Relaxed structures from a DFT study of the fcc Cu(111) / 7 atomic planes of hcp Ti(0001) / fcc Cu(111) junction

They can include metastable forms and reference structures, such as a clean host or a free molecule. Learned potentials proposed many of the starting structures, and made any amorphous part.

The stack (Cu40Ti21), relaxed in r2SCAN under constraints:
61
Lattice="5.0661 0 0 -2.533 4.3874 0 0 0 49" pbc="T T F"
Cu 0 1.462 6.5
Cu 2.533 1.462 6.5
Cu -1.267 3.656 6.5
Cu 1.267 3.656 6.5
Cu 1.267 0.731 8.562
Cu 3.8 0.731 8.562
Cu 0 2.925 8.562
Cu 2.533 2.925 8.562
Cu 0.013 0.005 10.612
Cu 2.542 0.002 10.62
Cu -1.261 2.194 10.616
Cu 1.272 2.2 10.614
Cu 0.016 1.469 12.675
Cu 2.527 1.476 12.681
Cu -1.245 3.646 12.681
Cu 1.303 3.678 12.676
Cu 0.131 2.928 14.738
Cu 1.221 0.65 14.77
Cu 3.759 0.824 14.757
Cu 2.561 2.929 14.831
Ti 1.805 1.53 17.046
Ti -0.808 2.945 17.039
Ti 1.816 4.372 17.037
Ti 2.629 0.019 19.251
Ti 0.09 1.487 19.261
Ti 2.63 2.951 19.329
Ti 4.29 0.053 21.652
Ti 1.775 1.453 21.652
Ti -0.713 2.962 21.654
Ti 2.628 2.954 23.934
Ti 2.631 0.029 23.998
Ti 0.096 1.488 23.964
Ti 4.357 0.02 26.28
Ti 1.775 1.526 26.277
Ti -0.772 2.924 26.276
Ti 2.629 0.026 28.6
Ti 0.106 1.493 28.675
Ti 2.637 2.944 28.674
Ti 4.274 0.024 30.884
Ti 1.815 1.441 30.895
Ti -0.719 3.002 30.891
Cu 2.696 0.029 33.099
Cu 0.274 0.037 33.158
Cu -1.152 2.131 33.184
Cu 1.391 2.328 33.185
Cu 1.457 0.779 35.247
Cu 3.978 0.742 35.251
Cu 0.154 2.965 35.254
Cu 2.709 2.963 35.255
Cu 0.173 1.492 37.309
Cu 2.709 1.495 37.315
Cu -1.096 3.691 37.317
Cu 1.436 3.684 37.317
Cu 0.171 0.028 39.368
Cu 2.704 0.028 39.368
Cu -1.096 2.222 39.368
Cu 1.437 2.222 39.368
Cu 1.437 0.76 41.43
Cu 3.97 0.76 41.43
Cu 0.171 2.953 41.43
Cu 2.704 2.953 41.43

The stack (Cu40Ti21), relaxed in r2SCAN under constraints:
61
Lattice="5.0661 0 0 -2.533 4.3874 0 0 0 49" pbc="T T F"
Cu 0 1.462 6.5
Cu 2.533 1.462 6.5
Cu -1.267 3.656 6.5
Cu 1.267 3.656 6.5
Cu 1.267 0.731 8.562
Cu 3.8 0.731 8.562
Cu 0 2.925 8.562
Cu 2.533 2.925 8.562
Cu -1.259 2.192 10.612
Cu 1.271 2.187 10.619
Cu 0.001 4.386 10.617
Cu 2.532 4.379 10.612
Cu 0.01 1.433 12.672
Cu 2.563 1.47 12.682
Cu 1.258 3.646 12.683
Cu -1.269 3.654 12.673
Cu 1.369 0.744 14.746
Cu -0.091 2.826 14.725
Cu 3.812 0.68 14.826
Cu 2.488 2.982 14.799
Ti 0.453 0.469 17.043
Ti 3.055 1.919 17.043
Ti 0.542 3.451 17.037
Ti 3.88 0.476 19.323
Ti 1.345 1.95 19.257
Ti -1.176 3.409 19.261
Ti 0.533 0.491 21.648
Ti 3.013 1.967 21.651
Ti 0.494 3.377 21.656
Ti 3.885 0.486 23.938
Ti 1.346 1.936 23.99
Ti -1.194 3.409 23.964
Ti 0.481 0.457 26.281
Ti 3.065 1.935 26.276
Ti 0.491 3.433 26.271
Ti 1.348 1.95 28.608
Ti 3.866 0.467 28.666
Ti -1.173 3.389 28.67
Ti 0.511 0.496 30.875
Ti 2.985 1.952 30.888
Ti 0.549 3.364 30.899
Cu 1.225 1.655 33.106
Cu 2.426 3.751 33.111
Cu 3.836 1.57 33.191
Cu -0.156 3.87 33.214
Cu 2.47 2.34 35.239
Cu 3.727 0.143 35.256
Cu 1.165 0.167 35.254
Cu -0.059 2.354 35.257
Cu -0.084 0.879 37.319
Cu 2.451 0.876 37.31
Cu -1.345 3.071 37.31
Cu 1.191 3.07 37.316
Cu 1.18 1.602 39.367
Cu 3.713 1.602 39.367
Cu -0.086 3.796 39.367
Cu 2.447 3.796 39.367
Cu 1.18 0.139 41.429
Cu 3.713 0.139 41.429
Cu -0.086 2.333 41.429
Cu 2.447 2.333 41.429

The stack (Cu40Ti21), relaxed in r2SCAN under constraints:
61
Lattice="5.0661 0 0 -2.533 4.3874 0 0 0 49" pbc="T T F"
Cu 0 1.462 6.5
Cu 2.533 1.462 6.5
Cu -1.267 3.656 6.5
Cu 1.267 3.656 6.5
Cu 1.267 0.731 8.562
Cu 3.8 0.731 8.562
Cu 0 2.925 8.562
Cu 2.533 2.925 8.562
Cu 0 0.002 10.62
Cu 2.529 0 10.612
Cu -1.263 2.191 10.616
Cu 1.271 2.197 10.614
Cu 0.026 1.474 12.684
Cu 2.539 1.458 12.674
Cu -1.27 3.64 12.68
Cu 1.25 3.673 12.675
Cu 2.417 2.905 14.728
Cu 1.32 0.647 14.773
Cu 3.863 0.806 14.76
Cu -0.02 2.93 14.838
Ti 3.229 0.026 17.046
Ti 0.708 1.528 17.045
Ti 3.299 2.978 17.04
Ti 1.563 0.044 19.29
Ti 4.097 1.514 19.279
Ti 1.572 2.972 19.273
Ti 3.263 0.058 21.655
Ti 0.706 1.517 21.656
Ti 3.251 2.961 21.659
Ti 1.564 0.052 23.955
Ti 4.094 1.508 23.991
Ti 1.558 2.976 23.961
Ti 3.234 0.023 26.285
Ti 0.746 1.51 26.283
Ti 3.235 2.999 26.281
Ti 4.094 1.511 28.609
Ti 1.557 0.042 28.676
Ti 1.565 2.966 28.681
Ti 3.273 0.088 30.891
Ti 0.661 1.504 30.895
Ti 3.28 2.929 30.9
Cu 4.047 1.496 33.105
Cu 1.619 1.499 33.192
Cu 0.175 3.604 33.171
Cu 2.715 3.782 33.181
Cu 1.505 0.038 35.261
Cu 4.017 0.044 35.256
Cu 0.245 2.214 35.255
Cu 2.792 2.247 35.259
Cu 0.23 0.763 37.32
Cu 2.763 0.769 37.322
Cu -1.029 2.962 37.323
Cu 1.5 2.958 37.315
Cu 1.493 1.494 39.374
Cu 4.026 1.494 39.374
Cu 0.226 3.688 39.374
Cu 2.759 3.688 39.374
Cu 1.493 0.032 41.436
Cu 4.026 0.032 41.436
Cu 0.226 2.226 41.436
Cu 2.759 2.226 41.436

The stack (Cu40Ti21), relaxed in r2SCAN under constraints:
61
Lattice="5.0661 0 0 -2.533 4.3874 0 0 0 49" pbc="T T F"
Cu 0 1.462 6.5
Cu 2.533 1.462 6.5
Cu -1.267 3.656 6.5
Cu 1.267 3.656 6.5
Cu 1.267 0.731 8.562
Cu 3.8 0.731 8.562
Cu 0 2.925 8.562
Cu 2.533 2.925 8.562
Cu 0.006 0.006 10.616
Cu 2.542 0.011 10.611
Cu -1.262 2.204 10.62
Cu 1.267 2.201 10.615
Cu 0.002 1.463 12.686
Cu 2.53 1.491 12.677
Cu -1.231 3.686 12.676
Cu 1.275 3.668 12.675
Cu 2.608 3.032 14.729
Cu 3.693 0.724 14.754
Cu 1.263 0.773 14.83
Cu 0.049 2.861 14.785
Ti -0.402 0.913 17.044
Ti 2.041 2.328 17.038
Ti -0.467 3.873 17.043
Ti 1.235 0.916 19.327
Ti -1.303 2.37 19.254
Ti 1.24 3.833 19.263
Ti -0.443 3.802 21.65
Ti -0.486 0.92 21.655
Ti 2.107 2.398 21.655
Ti 1.24 0.909 23.936
Ti -1.294 2.379 23.995
Ti 1.233 3.837 23.965
Ti -0.426 0.889 26.275
Ti 2.047 2.368 26.276
Ti -0.442 3.874 26.281
Ti -1.298 2.374 28.602
Ti 1.227 0.927 28.678
Ti 1.246 3.85 28.669
Ti -0.49 0.964 30.899
Ti 2.135 2.382 30.889
Ti -0.469 3.804 30.881
Cu 2.595 0.395 33.146
Cu -1.265 2.494 33.099
Cu 0.074 0.223 33.2
Cu 1.165 2.52 33.18
Cu 2.538 1.79 35.244
Cu -0.006 1.762 35.254
Cu -1.231 3.958 35.254
Cu 1.275 3.97 35.256
Cu 3.811 1.048 37.316
Cu 1.282 1.051 37.309
Cu 0.019 3.24 37.318
Cu 2.552 3.245 37.313
Cu 0.021 0.324 39.368
Cu 2.554 0.324 39.368
Cu -1.245 2.518 39.368
Cu 1.288 2.518 39.368
Cu 0.021 1.787 41.429
Cu 2.554 1.787 41.429
Cu -1.245 3.98 41.429
Cu 1.288 3.98 41.429

The stack (Cu40Ti21), relaxed in r2SCAN under constraints:
61
Lattice="5.0661 0 0 -2.533 4.3874 0 0 0 49" pbc="T T F"
Cu 0.395 0.705 6.5
Cu 2.928 0.705 6.5
Cu -0.871 2.899 6.5
Cu 1.662 2.899 6.5
Cu 0.395 2.168 8.562
Cu 2.928 2.168 8.562
Cu -0.871 4.361 8.562
Cu 1.662 4.361 8.562
Cu 1.67 1.439 10.616
Cu 4.206 1.443 10.615
Cu 0.402 3.636 10.611
Cu 2.932 3.632 10.616
Cu 0.411 0.711 12.679
Cu 2.963 0.71 12.681
Cu -0.861 2.928 12.681
Cu 1.657 2.894 12.683
Cu 1.733 1.355 14.767
Cu -0.785 1.541 14.757
Cu 2.838 3.636 14.761
Cu 0.412 3.651 14.838
Ti 3.756 0.711 17.046
Ti 1.221 2.255 17.042
Ti -1.237 3.685 17.047
Ti 0.402 0.757 19.268
Ti 2.933 2.217 19.263
Ti 0.404 3.679 19.324
Ti 3.788 0.765 21.66
Ti 1.257 2.202 21.661
Ti -1.299 3.676 21.659
Ti 0.404 0.75 23.974
Ti 2.94 2.214 23.973
Ti 0.404 3.678 23.974
Ti 3.788 0.766 26.288
Ti 1.257 2.203 26.286
Ti -1.299 3.676 26.288
Ti 0.404 3.679 28.623
Ti 0.404 0.758 28.679
Ti 2.933 2.219 28.685
Ti 3.758 0.713 30.9
Ti 1.22 2.257 30.906
Ti -1.236 3.686 30.901
Cu 0.419 3.672 33.11
Cu 1.743 1.379 33.185
Cu -0.779 1.564 33.185
Cu 2.845 3.662 33.189
Cu 0.419 0.736 35.269
Cu 2.973 0.734 35.266
Cu 1.666 2.919 35.265
Cu -0.852 2.952 35.265
Cu 1.68 1.464 37.332
Cu 4.216 1.469 37.332
Cu 0.411 3.662 37.337
Cu 2.942 3.658 37.331
Cu 1.672 0.001 39.385
Cu 4.205 0.001 39.385
Cu 0.406 2.194 39.385
Cu 2.939 2.194 39.385
Cu 0.406 0.732 41.447
Cu 2.939 0.732 41.447
Cu -0.861 2.926 41.447
Cu 1.672 2.926 41.447

The stack (Cu39Ti21), relaxed in r2SCAN under constraints:
60
Lattice="5.0661 0 0 -2.533 4.3874 0 0 0 49" pbc="T T F"
Cu 0 1.462 6.5
Cu 2.533 1.462 6.5
Cu -1.267 3.656 6.5
Cu 1.267 3.656 6.5
Cu 1.267 0.731 8.562
Cu 3.8 0.731 8.562
Cu 0 2.925 8.562
Cu 2.533 2.925 8.562
Cu 2.537 0.002 10.62
Cu -1.268 2.197 10.614
Cu 1.274 2.198 10.614
Cu -2.529 4.385 10.614
Cu 0.007 1.467 12.649
Cu 2.538 1.48 12.689
Cu -1.267 3.652 12.687
Cu 1.288 3.657 12.689
Cu 1.265 0.722 14.702
Cu 3.799 0.746 14.7
Cu 0.019 2.927 14.702
Ti 2.535 2.934 16.274
Ti 2.542 0.008 16.849
Ti 0.002 1.463 16.855
Ti -0.947 2.935 18.947
Ti 1.749 1.559 18.952
Ti 1.742 4.299 18.958
Ti -0.001 1.479 21.31
Ti 2.55 2.927 21.347
Ti -0.005 4.381 21.313
Ti 4.214 0.026 23.611
Ti 1.681 1.444 23.614
Ti -0.813 2.929 23.644
Ti 2.509 2.932 25.934
Ti 2.556 0.031 25.957
Ti 0.02 1.441 25.955
Ti 4.239 0.001 28.342
Ti 1.699 1.484 28.336
Ti -0.848 2.93 28.266
Ti -0.02 4.353 30.548
Ti -0.014 1.519 30.557
Ti 2.595 2.93 30.561
Cu 0.485 0.663 32.847
Cu 3.016 0.849 32.835
Cu 1.585 2.944 32.845
Cu -0.839 2.951 32.766
Cu -0.817 1.498 34.917
Cu 1.698 1.489 34.923
Cu -2.109 3.661 34.92
Cu 0.413 3.698 34.918
Cu 1.685 0.025 36.984
Cu 4.221 0.028 36.978
Cu 0.426 2.223 36.984
Cu 2.957 2.216 36.985
Cu 0.417 0.756 39.037
Cu 2.95 0.756 39.037
Cu -0.85 2.95 39.037
Cu 1.683 2.95 39.037
Cu -0.85 1.488 41.099
Cu 1.683 1.488 41.099
Cu -2.116 3.681 41.099
Cu 0.417 3.681 41.099

The stack (Cu39Ti21), relaxed in r2SCAN under constraints:
60
Lattice="5.0661 0 0 -2.533 4.3874 0 0 0 49" pbc="T T F"
Cu 0 1.462 6.5
Cu 2.533 1.462 6.5
Cu -1.267 3.656 6.5
Cu 1.267 3.656 6.5
Cu 1.267 0.731 8.562
Cu 3.8 0.731 8.562
Cu 0 2.925 8.562
Cu 2.533 2.925 8.562
Cu 0.012 0.007 10.617
Cu 2.543 0.002 10.617
Cu -1.262 2.195 10.617
Cu 1.274 2.2 10.611
Cu 0.013 1.491 12.683
Cu 2.531 1.456 12.683
Cu -1.249 3.661 12.681
Cu 1.304 3.659 12.683
Cu 0.088 0.103 14.763
Cu 1.29 2.211 14.84
Cu 3.714 2.199 14.761
Cu 0.075 4.304 14.768
Ti 2.107 0.808 17.05
Ti -0.348 2.234 17.043
Ti 2.11 3.645 17.054
Ti 3.827 0.778 19.263
Ti 1.277 2.229 19.337
Ti -1.238 3.681 19.269
Ti 2.148 0.739 21.649
Ti 2.147 3.714 21.65
Ti -0.429 2.225 21.671
Ti 3.807 0.741 23.991
Ti 1.315 2.223 23.962
Ti -1.256 3.711 23.993
Ti 2.127 0.775 26.297
Ti -0.389 2.224 26.257
Ti 2.124 3.678 26.29
Ti -1.198 3.595 28.647
Ti 3.88 0.855 28.652
Ti 1.182 2.235 28.657
Ti 2.131 0.761 30.748
Ti 2.138 3.693 30.756
Ti -0.402 2.232 31.33
Cu 0.863 0.044 32.904
Cu 3.394 0.02 32.902
Cu 2.149 2.225 32.902
Cu -0.397 0.778 34.915
Cu 0.864 2.949 34.917
Cu -1.646 2.954 34.914
Cu 2.138 0.764 34.955
Cu 0.864 1.495 36.99
Cu 3.406 1.496 36.99
Cu -0.397 3.682 36.99
Cu 2.136 3.686 36.983
Cu 0.866 0.028 39.042
Cu 3.399 0.028 39.042
Cu -0.4 2.222 39.042
Cu 2.133 2.222 39.042
Cu -0.4 0.759 41.103
Cu 2.133 0.759 41.103
Cu -1.667 2.953 41.103
Cu 0.866 2.953 41.103

One of the parted halves (Cu20Ti21), relaxed in r2SCAN with the first 8 atoms held:
41
Lattice="5.0661 0 0 -2.533 4.3874 0 0 0 49" pbc="T T F"
Cu 0 1.462 6.5
Cu 2.533 1.462 6.5
Cu -1.267 3.656 6.5
Cu 1.267 3.656 6.5
Cu 1.267 0.731 8.562
Cu 3.8 0.731 8.562
Cu 0 2.925 8.562
Cu 2.533 2.925 8.562
Cu 0.008 0.004 10.613
Cu 2.537 0 10.62
Cu -1.266 2.193 10.615
Cu 1.268 2.199 10.613
Cu 0.008 1.468 12.675
Cu 2.518 1.473 12.678
Cu -1.255 3.641 12.681
Cu 1.293 3.675 12.678
Cu 3.75 0.827 14.749
Cu 1.207 0.641 14.763
Cu 0.115 2.929 14.752
Cu 2.538 2.921 14.83
Ti -0.886 2.919 17.038
Ti 1.731 4.342 17.03
Ti 1.725 1.508 17.053
Ti -0.005 1.457 19.259
Ti 2.551 2.939 19.331
Ti 0.024 4.371 19.253
Ti 1.683 1.433 21.637
Ti 4.214 0.034 21.661
Ti -0.796 2.929 21.657
Ti 2.534 2.904 23.938
Ti 2.529 0.026 23.985
Ti 0.039 1.469 23.985
Ti 1.711 1.486 26.301
Ti -0.851 2.93 26.257
Ti 1.712 4.376 26.255
Ti -0.056 1.466 28.658
Ti 2.577 2.992 28.672
Ti 0.05 4.335 28.657
Ti 1.699 1.463 30.74
Ti 4.231 0.012 30.884
Ti -0.824 2.932 30.875

One of the parted halves (Cu20Ti21, net moment 3.5 μB), relaxed in r2SCAN with the first 8 atoms held:
41
Lattice="5.0661 0 0 -2.533 4.3874 0 0 0 49" pbc="T T F"
Cu 0 1.462 6.5
Cu 2.533 1.462 6.5
Cu -1.267 3.656 6.5
Cu 1.267 3.656 6.5
Cu 1.267 0.731 8.562
Cu 3.8 0.731 8.562
Cu 0 2.925 8.562
Cu 2.533 2.925 8.562
Cu 0.009 0.006 10.614
Cu 2.538 0.002 10.62
Cu -1.265 2.194 10.614
Cu 1.269 2.201 10.613
Cu 0.01 1.473 12.675
Cu 2.52 1.477 12.678
Cu -1.253 3.643 12.68
Cu 1.294 3.679 12.68
Cu 3.754 0.835 14.749
Cu 1.213 0.647 14.755
Cu 0.117 2.935 14.758
Cu 2.541 2.93 14.83
Ti 1.714 1.523 17.042
Ti -0.895 2.934 17.043
Ti 1.72 4.357 17.035
Ti 2.539 0.016 19.253
Ti 0.001 1.474 19.259
Ti 2.533 2.944 19.328
Ti 4.203 0.052 21.653
Ti 1.673 1.457 21.652
Ti -0.811 2.951 21.651
Ti 2.531 2.952 23.943
Ti 2.529 0.03 23.985
Ti -0.001 1.493 23.982
Ti 4.227 0.019 26.271
Ti 1.691 1.509 26.272
Ti -0.864 2.956 26.272
Ti 2.528 0.036 28.681
Ti -0.009 1.499 28.683
Ti 2.527 2.964 28.693
Ti 4.212 0.041 30.889
Ti 1.68 1.494 30.886
Ti -0.845 2.962 30.888

One of the parted halves (Cu20), relaxed in r2SCAN with the first 8 atoms held:
20
Lattice="5.0661 0 0 -2.533 4.3874 0 0 0 49" pbc="T T F"
Cu 0.171 0.028 39.368
Cu 2.704 0.028 39.368
Cu -1.096 2.222 39.368
Cu 1.437 2.222 39.368
Cu 1.437 0.76 41.43
Cu 3.97 0.76 41.43
Cu 0.171 2.953 41.43
Cu 2.704 2.953 41.43
Cu 0.172 0.029 33.214
Cu 2.704 0.029 33.214
Cu -1.095 2.223 33.214
Cu 1.438 2.223 33.213
Cu 1.444 0.763 35.256
Cu 3.977 0.764 35.255
Cu 0.177 2.957 35.256
Cu 2.709 2.957 35.255
Cu 0.173 1.493 37.312
Cu 2.706 1.493 37.312
Cu -1.093 3.686 37.312
Cu 1.44 3.687 37.312
